Relaxed crystal structures

B2P2H10 (P1), relaxed in r2SCAN+rVV10:
{"group": "P1", "cell": {"a": 4.595, "b": 5.628, "c": 8.202, "alpha": 55.64, "beta": 68.66, "gamma": 52.99}, "sites": [["B", "1a", -0.1135, 0, 0], ["P", "1a", -0.0171, -0.0384, 0.2268], ["B", "1a", -0.3084, -0.1575, 0.4636], ["P", "1a", -0.1771, -0.204, 0.6812], ["H", "1a", 0.058, 0.1119, -0.1415], ["H", "1a", -0.4398, 0.1862, -0.0216], ["H", "1a", -0.0104, -0.2843, 0.044], ["H", "1a", -0.0455, 0.254, 0.1863], ["H", "1a", 0.3544, -0.2665, 0.2723], ["H", "1a", -0.6232, 0.0683, 0.4336], ["H", "1a", -0.2602, -0.4237, 0.511], ["H", "1a", -0.238, 0.0939, 0.6514], ["H", "1a", 0.1876, -0.4332, 0.7365], ["H", "1a", -0.3746, -0.2987, 0.8575]]}

GaPF6 (R-3), relaxed in r2SCAN:
{"group": "R-3", "cell": {"a": 7.19, "c": 7.079}, "sites": [["Ga", "3b", 0, 0, 0.5], ["P", "3a", 0, 0, 0], ["F", "18f", 0.143, 0.2064, 0.1328]]}

H12B3P2N (Amm2), relaxed in r2SCAN+rVV10:
{"group": "Amm2", "cell": {"a": 9.135, "b": 7.736, "c": 4.507}, "sites": [["N", "2a", 0, 0, 0.0899], ["B", "4c", 0.1409, 0, 0.8875], ["P", "4c", 0.3233, 0, 0.115], ["B", "2b", 0.5, 0, 0.8794], ["H", "4d", 0, 0.1047, 0.2279], ["H", "8f", 0.1428, 0.1294, 0.736], ["H", "8f", 0.3252, 0.1388, 0.3165], ["H", "4e", 0.5, 0.1292, 0.7296]]}

TlPF6 (Pa-3), relaxed in r2SCAN+rVV10:
{"group": "Pa-3", "cell": {"a": 7.678}, "sites": [["Tl", "4b", 0.5, 0.5, 0.5], ["P", "4a", 0, 0, 0], ["F", "24d", 0.1355, 0.1451, -0.0703]]}

InPF6 (Pa-3), relaxed in r2SCAN+rVV10:
{"group": "Pa-3", "cell": {"a": 7.696}, "sites": [["In", "4b", 0.5, 0.5, 0.5], ["P", "4a", 0, 0, 0], ["F", "24d", 0.1344, 0.1456, -0.0701]]}

TlPF6 (R-3m), relaxed in r2SCAN+rVV10:
{"group": "R-3m", "cell": {"a": 5.268, "c": 14.199}, "sites": [["Tl", "3a", 0, 0, 0], ["P", "3b", 0, 0, 0.5], ["F", "18h", 0.1449, 0.8551, 0.4344]]}

TlPF6 (P63/mmc), relaxed in r2SCAN+rVV10:
{"group": "P6_3/mmc", "cell": {"a": 5.25, "c": 9.551}, "sites": [["Tl", "2c", "1/3", "2/3", 0.25], ["P", "2a", 0, 0, 0], ["F", "12k", 0.1454, 0.2908, 0.5975]]}

TlPF6 (C2/c), relaxed in r2SCAN+rVV10:
{"group": "C2/c", "cell": {"a": 5.198, "b": 9.204, "c": 9.503, "beta": 85.6}, "sites": [["Tl", "4e", 0, 0.332, 0.25], ["P", "4a", 0, 0, 0], ["F", "8f", 0.0388, -0.1457, 0.0912], ["F", "8f", 0.2492, 0.0726, 0.0634], ["F", "8f", -0.1839, 0.0671, 0.1293]]}
